Relaxed structures from a DFT study of an O vacancy near the interface of HfO2/SiO2 on Si(001)

They can include metastable forms and reference structures, such as a clean host or a free molecule. Learned potentials proposed many of the starting structures, and made any amorphous part.

A periodic cell (H4Hf33O129Si122, charge +2), relaxed in HSE06:
288
Lattice="10.8885 0 0 0 10.8885 0 1.0762 -0.3654 37.9438" pbc="T T T"
O 2.846 2.726 0.141
O 8.317 8.114 0.194
Si 4.027 3.844 0.306
Si 9.455 9.27 0.284
Si 1.997 7.061 0.396
Si 4.092 9.39 0.42
Si 1.594 1.729 0.454
Si 7.191 6.99 0.527
Si 7.5 1.799 0.603
Si 9.165 3.578 0.632
Si 2.83 0.055 1.629
Si 0.24 8.161 1.557
Si 8.485 0.024 1.731
Si 5.668 2.788 1.674
Si 3.029 5.471 1.722
Si 8.304 5.398 1.808
Si 5.625 8.217 1.755
Si 0.099 2.78 1.865
Si 4.267 1.388 2.987
Si 9.781 6.809 3.001
Si 1.527 9.546 3.007
Si 1.559 4.177 3.074
Si 4.342 6.816 3.13
Si 7.029 9.589 3.056
Si 9.784 1.308 3.2
Si 6.922 4.121 3.165
Si 5.631 0.049 4.387
Si 8.35 2.727 4.435
Si 2.928 2.759 4.373
Si 0.216 5.513 4.439
Si 2.914 8.207 4.382
Si 8.404 8.185 4.366
Si 0.261 -0.031 4.496
Si 5.647 5.488 4.535
Si 1.609 1.397 5.783
Si 6.982 1.389 5.775
Si 4.252 4.104 5.793
Si 9.735 4.116 5.764
Si 1.569 6.872 5.775
Si 7.061 6.861 5.798
Si 9.735 9.521 5.786
Si 4.286 9.565 5.755
Si 2.958 0.047 7.146
Si 8.369 0.028 7.095
Si 0.219 2.759 7.116
Si 5.639 2.758 7.127
Si 2.916 5.502 7.116
Si 5.667 8.22 7.122
Si 8.401 5.479 7.15
Si 0.211 8.191 7.15
Si 4.318 1.409 8.51
Si 9.721 1.395 8.453
Si 1.571 4.148 8.468
Si 7.004 4.115 8.476
Si 4.297 6.842 8.469
Si 9.753 6.841 8.52
Si 1.573 9.566 8.482
Si 7.034 9.582 8.479
Si 11.065 0.025 9.806
Si 5.707 0.06 9.844
Si 8.358 2.745 9.824
Si 2.959 2.821 9.814
Si 5.652 5.481 9.83
Si 2.958 8.219 9.829
Si 8.378 8.223 9.847
Si 11.118 5.48 9.857
Si 1.562 1.429 11.056
Si 4.325 4.142 11.242
Si 9.705 4.122 11.156
Si 1.6 6.862 11.189
Si 6.996 6.859 11.172
Si 4.362 9.573 11.165
Si 9.713 9.59 11.235
Si 7.038 1.401 11.255
Si 2.988 0.14 12.36
Si 11.065 2.708 12.424
Si 8.363 5.514 12.504
Si 11.12 8.226 12.53
Si 5.691 2.772 12.621
Si 2.982 5.555 12.573
Si 5.691 8.214 12.585
Si 8.343 0.019 12.668
Si 1.538 4.105 13.693
Si 1.688 9.653 13.687
Si 4.291 1.366 13.899
Si 9.781 1.385 13.929
Si 9.728 6.877 13.869
Si 7.054 4.177 13.952
Si 4.294 6.935 14.013
Si 6.996 9.534 14.09
Si 2.638 2.574 15.032
Si 10.933 5.266 15.024
Si 0.59 0.245 15.096
Si 3.305 8.789 15.131
Si 8.739 3.065 15.175
Si 5.094 10.436 15.186
Si 5.923 5.794 15.262
Si 8.232 7.923 15.377
O 1.584 1.449 15.574
O 9.849 4.179 15.678
O 7.085 6.827 15.775
H 0.791 5.927 16.12
O 3.06 3.36 16.403
O 11.257 10.309 16.508
H 5.371 -0.05 16.599
O 8.138 2.391 16.556
O 2.501 8.612 16.595
O 5.256 5.278 16.665
O 8.938 8.274 16.847
Si 1.366 9.416 17.423
Si 2.565 3.514 17.917
O 1.089 4.228 18.006
Si 7.945 2.862 18.071
Si 5.331 4.688 18.139
O 9.97 6.155 18.061
Si 9.785 7.761 18.12
O 6.488 3.544 18.232
O 11.255 8.418 18.227
O 9.289 3.673 18.523
O 2.169 10.319 18.516
O 2.478 2.077 18.635
O 3.83 4.273 18.622
Si 10.542 4.733 18.587
O 7.851 1.558 19.049
O 5.853 5.762 19.251
Si 2.03 0.761 19.404
O 8.976 8.218 19.519
O 11.302 0.931 19.7
O 6.458 10.227 19.838
Si 7.431 0.57 20.206
O 10.817 4.926 20.176
O 9.02 -0.173 20.522
Si 6.381 5.382 20.73
O 2.843 0.621 20.796
Si 10.346 0.873 20.948
O 7.816 4.679 20.86
Si 8.997 9.01 20.909
Hf 5.749 8.927 21.175
O 5.333 4.361 21.463
O 6.402 6.85 21.463
O 7.123 1.18 21.637
O 9.883 2.281 21.587
Hf 9.66 4.381 21.559
O 3.991 8.205 21.589
O 3.103 5.746 21.708
O 10.133 8.726 21.928
O 7.678 8.884 21.9
O 2.979 3.142 22.181
Si 3.918 4.439 22.191
O 1.45 7.699 22.19
O 10.969 0.199 22.256
Si 2.941 7.225 22.329
O 9.286 6.115 22.629
O 5.235 10.354 22.553
Hf 3.228 1.015 22.675
O 11.048 4.326 23.134
Hf 0.679 9.246 23.196
Hf 7.577 7.028 23.276
O 2.59 9.977 23.282
Hf 6.623 0.885 23.568
O 1.621 1.755 23.565
O 4.95 1.942 23.632
Hf 10.473 1.644 23.821
O 3.929 4.656 23.833
O 8.442 2.194 23.925
O 6.861 5.247 23.892
O 3.336 7.318 23.976
O 5.817 7.71 24.073
Hf 1.904 3.752 24.17
Hf 4.4 9.285 24.231
Hf 10.414 6.021 24.344
O 10.576 -0.145 24.712
O 11.413 7.882 24.706
O 8.698 7.431 24.922
O 6.301 10.172 24.851
Hf 5.119 5.922 24.996
O 3.778 0.288 25.132
Hf 7.653 3.72 25.129
O 1.335 5.494 25.211
O 11.158 2.863 25.29
O 9.235 4.855 25.307
O 6.686 1.638 25.574
Hf 4.621 2.198 25.745
O 2.79 2.98 25.844
O 5.635 4.025 25.836
Hf 2.127 7.288 25.963
O 3.673 8.748 26.073
O 3.729 5.982 26.429
O 6.63 6.294 26.44
O 8.628 9.76 26.629
Hf 6.841 -0.176 26.782
Hf 10.547 10.489 26.756
O 1.491 0.76 26.92
Hf 8.159 7.645 26.879
O 1.256 9.127 26.873
Hf 3.046 10.458 26.973
O 7.822 3.64 27.113
O 9.937 1.474 27.163
Hf 0.915 2.679 27.211
O 4.767 0.856 27.369
O 6.474 8.857 27.582
O 10.06 7.421 27.706
Hf 6.479 4.895 27.989
O 1.973 6.883 28.018
O 10.34 4.012 28.184
O 7.281 1.093 28.296
O 2.238 3.739 28.309
O 4.905 3.626 28.44
Hf 8.841 2.492 28.492
Hf 3.36 5.443 28.479
O 8.018 6.168 28.541
O 10.547 10.163 28.846
O 5.156 6.405 28.881
Hf 0.881 8.477 28.931
O 2.787 9.638 28.883
Hf 9.89 5.786 29.027
Hf 5.576 1.827 29.284
O 0.853 1.854 29.371
Hf 5.689 8.365 29.434
O 7.279 3.467 29.541
O 5.342 10.498 29.712
O 3.665 1.489 29.89
O 11.052 6.992 30.121
Hf 2.305 2.964 30.236
O 2.825 5.088 30.345
O 9.268 1.867 30.357
O 7.328 8.207 30.367
Hf 10.857 0.418 30.589
Hf 3.52 10.356 30.59
O 9.541 4.666 30.842
O 0.986 9.355 30.843
O 4.383 8.507 30.952
O 5.833 2.421 31.3
Hf 7.901 3.202 31.518
O 1.874 0.846 31.622
O 1.047 3.686 31.718
Si 7.706 8.372 31.939
O 3.513 3.395 32.033
Si 10.584 4.495 32.073
O 7.035 4.891 32.132
O 9.184 7.824 32.12
Hf 11.184 7.897 32.184
O 9.864 0.01 32.264
O 2.4 7.216 32.273
O 7.46 9.905 32.352
Si 4.786 2.565 32.548
Hf 2.54 5.195 32.495
O 11.243 5.841 32.637
O 7.816 1.641 32.682
O 3.123 9.829 32.73
O 6.509 7.555 32.757
O 4.167 1.094 32.87
Si 8.412 0.183 32.977
Si 2.658 0.465 33.034
O 4.703 5.955 32.97
Hf 4.039 7.964 33.029
O 9.745 3.592 33.142
Si 6.355 5.922 33.14
O 5.395 3.269 33.871
O 11.138 8.728 33.95
O 1.843 0.781 34.342
O 2.422 5.208 34.432
O 7.151 5.83 34.546
O 8.278 0.023 34.592
Si 9.959 3.425 34.823
O 3.378 7.615 34.841
O 11.49 2.886 35.125
O 9.223 7.452 35.237
O 3.463 2.49 35.332
O 8.766 2.472 35.281
O 9.584 4.9 35.337
Si 5.091 2.746 35.415
Si 10.709 8.135 35.394
O 6.184 1.522 35.512
Si 1.926 1.938 35.499
Si 8.444 6.06 35.526
Si 2.404 6.449 35.476
Si 7.796 1.203 35.602
O 11.781 6.97 35.7
O 5.43 3.763 36.63
O 10.787 9.213 36.618
O 1.851 1.24 36.944
O 2.825 5.9 36.931
O 7.82 6.02 37.01
O 8.127 0.773 37.101
H 5.808 9.594 37.147
H 10.704 3.623 37.233
O 4.088 7.89 37.881

A periodic cell (H4Hf33O129Si122, charge +1, net moment 1 μB), relaxed in HSE06:
288
Lattice="10.8885 0 0 0 10.8885 0 1.0762 -0.3654 37.9438" pbc="T T T"
O 2.857 2.734 0.155
O 8.32 8.123 0.203
Si 4.037 3.854 0.295
Si 9.467 9.271 0.264
Si 1.6 1.737 0.436
Si 2.007 7.058 0.377
Si 4.1 9.397 0.415
Si 7.204 6.984 0.503
Si 7.514 1.809 0.587
Si 9.18 3.586 0.62
Si 0.247 8.158 1.542
Si 2.833 0.061 1.619
Si 8.493 0.028 1.713
Si 5.677 2.792 1.662
Si 3.035 5.474 1.716
Si 5.634 8.211 1.738
Si 8.312 5.4 1.8
Si 0.106 2.779 1.857
Si 4.273 1.392 2.976
Si 9.788 6.811 2.993
Si 1.53 9.546 2.994
Si 7.035 9.589 3.038
Si 1.564 4.178 3.065
Si 4.347 6.819 3.121
Si 9.787 1.309 3.19
Si 6.928 4.122 3.156
Si 5.635 0.046 4.374
Si 8.352 2.726 4.428
Si 2.931 2.76 4.366
Si 0.218 5.512 4.431
Si 2.916 8.208 4.373
Si 8.407 8.186 4.356
Si 0.262 -0.033 4.486
Si 5.649 5.489 4.527
Si 4.287 9.565 5.747
Si 1.609 1.396 5.774
Si 6.982 1.388 5.767
Si 4.253 4.105 5.788
Si 9.735 4.115 5.758
Si 1.57 6.872 5.768
Si 7.062 6.861 5.791
Si 9.735 9.521 5.78
Si 2.956 0.045 7.141
Si 8.366 0.026 7.091
Si 0.217 2.756 7.111
Si 5.638 2.755 7.121
Si 2.914 5.501 7.112
Si 8.398 5.477 7.145
Si 0.209 8.189 7.145
Si 5.665 8.218 7.116
Si 4.313 1.407 8.506
Si 9.717 1.393 8.451
Si 1.566 4.145 8.463
Si 7 4.113 8.473
Si 4.293 6.842 8.467
Si 9.749 6.839 8.515
Si 1.57 9.564 8.478
Si 7.029 9.579 8.475
Si 11.059 0.021 9.805
Si 5.699 0.055 9.841
Si 8.35 2.741 9.823
Si 2.952 2.818 9.812
Si 5.646 5.477 9.829
Si 2.952 8.217 9.83
Si 8.371 8.217 9.844
Si 11.11 5.475 9.853
Si 1.555 1.426 11.057
Si 4.315 4.139 11.241
Si 9.696 4.119 11.155
Si 1.591 6.856 11.188
Si 6.988 6.855 11.173
Si 4.354 9.573 11.169
Si 9.704 9.584 11.233
Si 7.027 1.396 11.255
Si 2.978 0.139 12.368
Si 11.055 2.704 12.424
Si 8.353 5.509 12.506
Si 11.108 8.217 12.53
Si 5.677 2.766 12.622
Si 2.971 5.551 12.575
Si 5.68 8.208 12.589
Si 8.329 0.009 12.666
Si 1.525 4.103 13.696
Si 1.676 9.646 13.686
Si 4.275 1.368 13.913
Si 9.766 1.377 13.923
Si 7.039 4.171 13.949
Si 9.716 6.87 13.873
Si 4.279 6.932 14.019
Si 6.985 9.525 14.096
Si 2.613 2.575 15.049
Si 10.916 5.257 15.032
Si 0.569 0.231 15.094
Si 3.288 8.789 15.14
Si 8.717 3.05 15.172
Si 5.083 10.432 15.19
Si 5.901 5.779 15.268
Si 8.219 7.908 15.389
O 1.564 1.435 15.562
O 9.828 4.166 15.658
O 7.065 6.815 15.771
H 0.767 5.909 16.137
O 2.993 3.363 16.424
O 8.116 2.371 16.543
O 11.232 10.296 16.501
H 5.363 -0.057 16.601
O 2.484 8.622 16.6
O 5.23 5.251 16.659
O 8.926 8.247 16.852
Si 1.341 9.417 17.436
Si 2.516 3.509 17.952
Si 7.915 2.836 18.065
O 1.047 4.23 18.06
Si 5.305 4.658 18.138
O 9.95 6.145 18.107
Si 9.764 7.749 18.145
O 6.444 3.497 18.205
O 11.236 8.407 18.222
O 9.242 3.669 18.503
O 2.13 10.329 18.523
O 3.801 4.263 18.624
O 2.432 2.068 18.654
Si 10.495 4.718 18.658
O 7.823 1.526 19.024
O 5.856 5.723 19.234
Si 1.984 0.756 19.441
O 8.949 8.228 19.518
O 11.257 0.918 19.73
O 6.427 10.203 19.805
Si 7.387 0.55 20.192
O 10.742 4.883 20.244
O 8.976 -0.175 20.534
Si 6.339 5.366 20.739
O 2.802 0.615 20.821
O 7.776 4.679 20.923
Si 8.95 9.015 20.917
Si 10.301 0.872 20.988
Hf 5.699 8.911 21.153
O 5.26 4.366 21.447
O 6.356 6.845 21.434
O 3.947 8.168 21.504
O 7.043 1.171 21.605
O 9.825 2.275 21.603
Hf 9.612 4.377 21.687
O 3.013 5.735 21.702
O 10.064 8.713 21.946
O 7.624 8.874 21.886
O 1.417 7.766 22.099
O 2.915 3.143 22.207
Si 3.851 4.445 22.196
O 10.92 0.189 22.289
Si 2.88 7.236 22.286
O 5.188 10.311 22.538
Hf 3.166 0.993 22.721
O 9.298 6.085 22.764
Hf 7.564 7.001 23.237
Hf 11.51 9.208 23.212
O 10.953 4.224 23.25
O 2.542 9.96 23.293
Hf 6.567 0.836 23.544
O 1.577 1.747 23.619
O 4.904 1.913 23.612
O 3.894 4.68 23.829
Hf 10.439 1.644 23.886
O 8.378 2.1 23.909
O 6.858 5.207 23.89
O 3.263 7.344 23.931
O 5.769 7.661 24.043
Hf 1.863 3.76 24.185
Hf 4.36 9.247 24.227
O 10.584 -0.155 24.744
Hf 10.275 5.938 24.658
O 11.348 7.813 24.693
O 6.26 10.139 24.835
O 8.623 7.472 24.853
Hf 5.124 5.901 25.009
O 3.748 0.266 25.117
Hf 7.52 3.608 25.079
O 1.327 5.481 25.212
O 11.085 2.909 25.357
O 6.629 1.617 25.546
Hf 4.567 2.148 25.749
O 2.751 2.963 25.842
O 5.586 3.976 25.791
Hf 2.092 7.276 25.954
O 3.67 8.716 26.068
O 3.719 5.996 26.421
O 6.653 6.249 26.439
O 9.755 5.986 26.586
O 8.613 9.744 26.558
Hf 6.842 -0.246 26.762
Hf 10.528 10.422 26.794
O 1.489 0.722 26.904
Hf 8.289 7.564 26.853
O 1.271 9.091 26.871
O 7.924 3.711 26.996
Hf 3.028 10.417 26.983
O 9.936 1.421 27.149
Hf 0.936 2.636 27.24
O 4.724 0.845 27.371
O 6.469 8.832 27.573
Hf 6.536 4.923 28.013
O 1.877 6.814 27.993
O 9.972 7.897 28.05
O 7.272 1.099 28.218
O 10.395 3.89 28.212
O 2.282 3.732 28.302
Hf 8.87 2.483 28.444
O 4.943 3.63 28.41
Hf 3.363 5.446 28.456
O 8.052 6.152 28.621
Hf 9.993 5.833 28.763
O 5.179 6.389 28.862
O 2.797 9.645 28.902
O 10.641 10.291 28.879
Hf 0.836 8.484 28.981
Hf 5.609 1.839 29.245
O 0.928 1.848 29.384
Hf 5.735 8.348 29.415
O 7.294 3.437 29.48
O 5.393 10.487 29.702
O 3.721 1.49 29.902
O 11.106 6.905 30.114
Hf 2.364 2.964 30.223
O 9.281 1.846 30.313
O 2.887 5.089 30.341
O 7.353 8.217 30.377
Hf 10.894 0.452 30.609
Hf 3.587 10.356 30.573
O 9.561 4.628 30.761
O 4.408 8.485 30.931
O 0.924 9.337 30.887
O 5.86 2.453 31.274
Hf 7.943 3.219 31.462
O 1.938 0.829 31.625
O 1.079 3.676 31.682
Si 7.717 8.386 31.943
O 3.532 3.389 32.049
Si 10.597 4.483 31.983
O 7.07 4.902 32.108
O 9.181 7.822 32.162
Hf 11.172 7.848 32.159
O 9.887 0.058 32.296
O 2.414 7.203 32.268
O 7.477 9.924 32.346
Si 4.829 2.579 32.533
Hf 2.538 5.185 32.472
O 11.255 5.802 32.623
O 7.827 1.673 32.663
O 3.2 9.828 32.727
O 6.517 7.567 32.762
O 4.229 1.107 32.891
Si 8.422 0.214 32.961
Si 2.726 0.46 33.027
O 4.733 5.942 32.96
Hf 4.065 7.946 32.996
O 9.776 3.582 33.089
Si 6.382 5.923 33.117
O 5.426 3.29 33.865
O 11.178 8.699 33.936
O 1.903 0.771 34.338
O 2.443 5.205 34.422
O 7.182 5.829 34.528
O 8.271 0.043 34.58
Si 9.986 3.426 34.758
O 3.413 7.613 34.833
O 11.511 2.879 35.097
O 9.256 7.449 35.246
O 3.484 2.511 35.34
O 8.795 2.488 35.26
O 9.621 4.897 35.299
Si 5.109 2.772 35.398
Si 10.746 8.126 35.376
O 6.202 1.552 35.524
Si 1.951 1.943 35.472
Si 8.479 6.051 35.496
Si 2.438 6.45 35.455
Si 7.814 1.228 35.581
O 11.819 6.972 35.725
O 5.437 3.782 36.63
O 10.805 9.211 36.607
O 1.865 1.257 36.931
O 2.863 5.895 36.917
O 7.86 6 36.99
O 8.15 0.795 37.085
H 5.817 9.604 37.145
H 10.726 3.635 37.227
O 4.092 7.9 37.886

A periodic cell (H4Hf33O129Si122, charge +1, net moment 1 μB), relaxed in HSE06:
288
Lattice="10.8885 0 0 0 10.8885 0 1.0762 -0.3654 37.9438" pbc="T T T"
O 2.873 2.737 0.134
O 8.333 8.121 0.185
Si 4.05 3.859 0.283
Si 9.476 9.273 0.259
Si 1.617 1.739 0.415
Si 2.02 7.064 0.377
Si 4.114 9.4 0.415
Si 7.216 6.981 0.481
Si 7.527 1.808 0.574
Si 9.191 3.583 0.611
Si 0.255 8.158 1.539
Si 2.843 0.064 1.614
Si 8.498 0.025 1.707
Si 5.687 2.789 1.651
Si 3.044 5.472 1.711
Si 5.647 8.203 1.728
Si 0.119 2.773 1.843
Si 8.32 5.397 1.788
Si 4.283 1.392 2.973
Si 9.794 6.807 2.987
Si 1.54 9.545 2.991
Si 7.044 9.582 3.034
Si 6.937 4.118 3.148
Si 1.573 4.172 3.059
Si 4.358 6.815 3.117
Si 9.798 1.305 3.182
Si 5.641 0.04 4.37
Si 8.361 2.72 4.422
Si 2.939 2.755 4.366
Si 0.225 5.504 4.426
Si 2.925 8.203 4.37
Si 8.414 8.179 4.355
Si 0.268 -0.038 4.484
Si 5.657 5.481 4.524
Si 4.294 9.559 5.747
Si 1.615 1.389 5.774
Si 6.991 1.38 5.764
Si 4.261 4.098 5.79
Si 9.742 4.107 5.758
Si 1.577 6.864 5.765
Si 7.068 6.853 5.791
Si 9.742 9.513 5.78
Si 2.961 0.036 7.142
Si 8.37 0.015 7.094
Si 0.222 2.747 7.113
Si 5.645 2.744 7.123
Si 2.918 5.492 7.116
Si 8.403 5.467 7.146
Si 0.214 8.178 7.146
Si 5.669 8.209 7.119
Si 4.319 1.398 8.51
Si 9.722 1.381 8.455
Si 1.571 4.134 8.47
Si 7.006 4.102 8.477
Si 4.297 6.834 8.473
Si 9.755 6.826 8.519
Si 1.575 9.553 8.481
Si 7.032 9.569 8.482
Si 11.066 0.01 9.811
Si 8.354 2.726 9.829
Si 2.958 2.806 9.821
Si 5.647 5.464 9.833
Si 2.954 8.207 9.839
Si 8.374 8.202 9.849
Si 5.697 0.042 9.852
Si 11.112 5.461 9.862
Si 1.563 1.411 11.068
Si 9.701 4.097 11.167
Si 1.595 6.84 11.197
Si 6.988 6.838 11.18
Si 4.349 9.564 11.187
Si 9.711 9.567 11.235
Si 7.024 1.386 11.264
Si 4.318 4.129 11.254
Si 2.975 0.129 12.399
Si 11.069 2.688 12.44
Si 8.346 5.481 12.513
Si 11.11 8.197 12.538
Si 5.675 2.755 12.64
Si 2.974 5.539 12.594
Si 5.674 8.187 12.596
Si 8.332 -0.007 12.66
Si 1.533 4.09 13.723
Si 1.672 9.621 13.71
Si 4.271 1.371 13.947
Si 9.771 1.352 13.921
Si 9.713 6.84 13.867
Si 7.033 4.156 13.978
Si 4.278 6.921 14.046
Si 6.983 9.51 14.083
Si 10.913 5.239 15.05
Si 0.557 0.201 15.117
Si 2.599 2.567 15.105
Si 8.726 3.021 15.172
Si 3.3 8.793 15.166
Si 5.099 10.426 15.196
Si 5.89 5.764 15.311
Si 8.211 7.888 15.358
O 1.551 1.41 15.559
O 9.834 4.134 15.666
O 7.059 6.807 15.788
H 0.765 5.884 16.157
O 8.145 2.31 16.533
O 2.91 3.311 16.523
O 11.242 10.298 16.544
H 5.393 -0.079 16.608
O 2.528 8.67 16.645
O 5.211 5.254 16.713
O 8.963 8.258 16.781
Si 1.352 9.419 17.48
Si 7.866 2.765 18.044
O 9.898 6.123 18.044
O 6.359 3.361 18.124
Si 2.437 3.473 18.055
Si 9.767 7.733 18.083
O 0.969 4.204 18.17
Si 5.276 4.567 18.156
O 11.257 8.347 18.192
O 9.116 3.684 18.535
O 2.092 10.319 18.614
O 3.764 4.229 18.673
Si 10.389 4.722 18.703
O 2.321 2.055 18.805
O 7.751 1.45 18.988
O 5.955 5.544 19.276
O 8.921 8.242 19.412
Si 1.947 0.709 19.594
O 6.403 10.14 19.892
O 11.255 0.77 20.006
Si 7.343 0.526 20.208
O 10.562 4.986 20.28
O 8.896 -0.177 20.575
Si 6.272 5.328 20.834
Si 9.008 8.981 20.833
O 2.815 0.581 20.945
Si 10.163 0.903 21.148
Hf 5.775 8.846 21.27
O 9.681 2.409 21.377
O 7.788 5.041 21.376
O 5.272 4.199 21.464
O 6.096 6.797 21.485
O 7 1.226 21.592
O 10.333 8.832 21.619
O 3.22 5.745 21.717
O 7.753 8.641 21.832
Hf 9.687 4.34 21.858
O 3.962 8.29 21.892
O 2.849 3.126 22.261
Si 3.877 4.364 22.258
O 1.434 7.599 22.29
Si 2.923 7.162 22.424
O 10.54 0.304 22.585
O 5.283 10.313 22.568
Hf 3.065 1.013 22.861
O 11.236 4.673 23.11
Hf 7.584 6.589 23.146
Hf 11.473 9.188 23.216
O 2.446 9.949 23.314
Hf 6.546 0.841 23.524
O 4.883 1.945 23.593
O 1.412 1.771 23.701
O 6.47 5.046 23.836
O 3.838 4.602 23.899
O 8.846 4.785 23.897
O 8.457 1.965 23.97
O 5.857 7.642 23.986
O 3.33 7.208 24.074
Hf 4.382 9.18 24.129
Hf 1.812 3.789 24.206
Hf 10.388 1.412 24.434
Hf 10.393 6.004 24.662
O 8.637 7.353 24.701
O 11.406 7.805 24.734
O 6.164 10.166 24.855
O 10.721 10.402 24.886
O 3.655 0.338 25.028
Hf 7.488 3.605 24.996
Hf 5.06 5.961 24.992
O 11.035 3.116 25.385
O 1.38 5.48 25.377
O 6.598 1.67 25.488
Hf 4.557 2.193 25.709
O 2.719 2.947 25.894
O 5.596 3.999 25.931
Hf 2.142 7.281 26.024
O 3.697 8.772 26.021
O 6.671 6.263 26.349
O 8.514 9.708 26.427
O 3.755 6.017 26.514
O 9.786 6.014 26.577
Hf 8.279 7.553 26.714
Hf 6.751 10.606 26.74
O 9.829 1.329 26.808
O 1.398 0.731 26.863
O 8.011 3.739 26.876
O 1.326 9.081 26.915
Hf 10.439 10.195 26.894
Hf 2.981 10.461 26.905
Hf 1.011 2.676 27.24
O 4.711 0.856 27.307
O 6.455 8.799 27.55
Hf 6.537 4.892 27.9
O 10.013 8.094 27.869
O 1.936 6.855 28.082
O 7.263 1.088 28.151
O 10.388 3.853 28.173
Hf 8.88 2.404 28.296
O 2.302 3.776 28.323
O 4.947 3.659 28.469
Hf 3.421 5.468 28.505
O 8.07 6.176 28.518
Hf 9.983 5.81 28.686
O 5.259 6.371 28.862
O 2.795 9.717 28.875
O 10.648 10.352 28.921
Hf 0.877 8.498 28.995
Hf 5.624 1.849 29.214
O 0.965 1.874 29.343
O 7.361 3.422 29.357
Hf 5.793 8.323 29.403
O 5.434 10.492 29.658
O 3.754 1.502 29.878
O 11.006 6.949 30.046
O 9.304 1.838 30.198
Hf 2.4 2.974 30.226
O 2.905 5.099 30.376
O 7.419 8.224 30.36
Hf 3.634 10.364 30.53
Hf 10.931 0.5 30.614
O 9.595 4.621 30.721
O 4.428 8.477 30.884
O 0.949 9.343 30.892
O 5.888 2.497 31.222
Hf 7.977 3.241 31.363
O 1.987 0.852 31.601
O 1.099 3.662 31.677
Si 7.746 8.404 31.932
Si 10.621 4.484 31.954
O 3.558 3.389 32.052
O 7.099 4.912 32.052
O 9.202 7.837 32.191
Hf 11.186 7.864 32.159
O 9.911 0.1 32.282
O 2.433 7.21 32.256
O 7.502 9.946 32.316
Si 4.877 2.598 32.508
Hf 2.561 5.187 32.477
O 7.857 1.705 32.583
O 11.282 5.811 32.573
O 6.534 7.578 32.73
O 3.251 9.842 32.694
Si 8.435 0.249 32.924
O 4.294 1.116 32.857
O 4.761 5.945 32.936
Si 2.786 0.477 32.997
Hf 4.09 7.951 32.97
O 9.798 3.598 33.064
Si 6.414 5.927 33.076
O 5.468 3.306 33.844
O 11.204 8.719 33.928
O 1.956 0.783 34.305
O 2.459 5.219 34.424
O 8.274 0.082 34.54
O 7.225 5.833 34.482
Si 10.011 3.438 34.732
O 3.447 7.621 34.81
O 11.534 2.879 35.066
O 8.811 2.51 35.235
O 9.283 7.46 35.23
O 3.51 2.535 35.312
O 9.659 4.912 35.275
Si 1.981 1.953 35.445
Si 5.134 2.794 35.379
Si 2.467 6.469 35.45
Si 10.769 8.144 35.369
O 6.222 1.573 35.513
Si 8.509 6.059 35.469
Si 7.833 1.252 35.564
O 11.851 6.998 35.715
O 5.453 3.799 36.618
O 10.817 9.224 36.603
O 1.892 1.263 36.901
O 2.886 5.909 36.909
O 7.88 6.004 36.96
O 8.178 0.806 37.06
H 5.833 9.607 37.145
H 10.733 3.625 37.213
O 4.102 7.907 37.885
